Relaxed crystal structures

Zr5Si4 (P21/c), no spin, relaxed in r2SCAN:
{"group": "P2_1/c", "cell": {"a": 7.113, "b": 7.135, "c": 6.908, "beta": 108.03}, "sites": [["Zr", "4e", 0.3046, 0.1769, 0.4257], ["Zr", "2a", 0, 0, 0], ["Zr", "4e", 0.2523, 0.6816, 0.2539], ["Si", "4e", 0.0142, 0.1231, 0.6262], ["Si", "4e", 0.4216, 0.527, 0.6377]]}

ZrPdSi (Pnma), no spin, relaxed in r2SCAN:
{"group": "Pnma", "cell": {"a": 6.637, "b": 3.898, "c": 7.614}, "sites": [["Zr", "4c", 0.026, 0.25, 0.1807], ["Pd", "4c", 0.1427, 0.25, 0.5616], ["Si", "4c", 0.2613, 0.25, 0.8774]]}

ZrTaSi (Pnma), relaxed in PBEsol:
{"group": "Pnma", "cell": {"a": 6.94, "b": 3.605, "c": 8.415}, "sites": [["Zr", "4c", 0.0435, 0.25, 0.1676], ["Ta", "4c", 0.1323, 0.25, 0.5604], ["Si", "4c", 0.2539, 0.25, 0.86]]}

ZrTaSi (I4/mmm), relaxed in PBEsol:
{"group": "I4/mmm", "cell": {"a": 3.811, "c": 14.643}, "sites": [["Zr", "4e", 0, 0, 0.3224], ["Ta", "4c", 0, 0.5, 0], ["Si", "4e", 0, 0, 0.133]]}
